Relaxed crystal structures

Hg4ZnSe5 (R3m), relaxed in HSE06+D3:
{"group": "R3m", "cell": {"a": 4.229, "c": 52.133}, "sites": [["Hg", "3a", 0, 0, 0], ["Hg", "3a", 0, 0, 0.1961], ["Hg", "3a", 0, 0, 0.4018], ["Hg", "3a", 0, 0, 0.5982], ["Zn", "3a", 0, 0, 0.7999], ["Se", "3a", 0, 0, 0.1457], ["Se", "3a", 0, 0, 0.3516], ["Se", "3a", 0, 0, 0.548], ["Se", "3a", 0, 0, 0.7532], ["Se", "3a", 0, 0, 0.9498]]}

Cd4ZnS5 (R3m), relaxed in HSE06+D3:
{"group": "R3m", "cell": {"a": 4.035, "c": 49.825}, "sites": [["Cd", "3a", 0, 0, 0], ["Cd", "3a", 0, 0, 0.1963], ["Cd", "3a", 0, 0, 0.4018], ["Cd", "3a", 0, 0, 0.5982], ["Zn", "3a", 0, 0, 0.7995], ["S", "3a", 0, 0, 0.1459], ["S", "3a", 0, 0, 0.3515], ["S", "3a", 0, 0, 0.548], ["S", "3a", 0, 0, 0.7531], ["S", "3a", 0, 0, 0.9497]]}

Hg4ZnTe5 (R3m), relaxed in HSE06+D3:
{"group": "R3m", "cell": {"a": 4.498, "c": 55.214}, "sites": [["Hg", "3a", 0, 0, 0], ["Hg", "3a", 0, 0, 0.1969], ["Hg", "3a", 0, 0, 0.4014], ["Hg", "3a", 0, 0, 0.5985], ["Zn", "3a", 0, 0, 0.8], ["Te", "3a", 0, 0, 0.1464], ["Te", "3a", 0, 0, 0.3512], ["Te", "3a", 0, 0, 0.5482], ["Te", "3a", 0, 0, 0.7525], ["Te", "3a", 0, 0, 0.9497]]}

HgCd2Te3 (Imm2), relaxed in HSE06+D3:
{"group": "Imm2", "cell": {"a": 4.562, "b": 13.673, "c": 6.437}, "sites": [["Hg", "2a", 0, 0, 0], ["Cd", "4d", 0, 0.3334, -0.0007], ["Te", "2b", 0, 0.5, 0.2494], ["Te", "4d", 0, 0.1669, 0.2502]]}
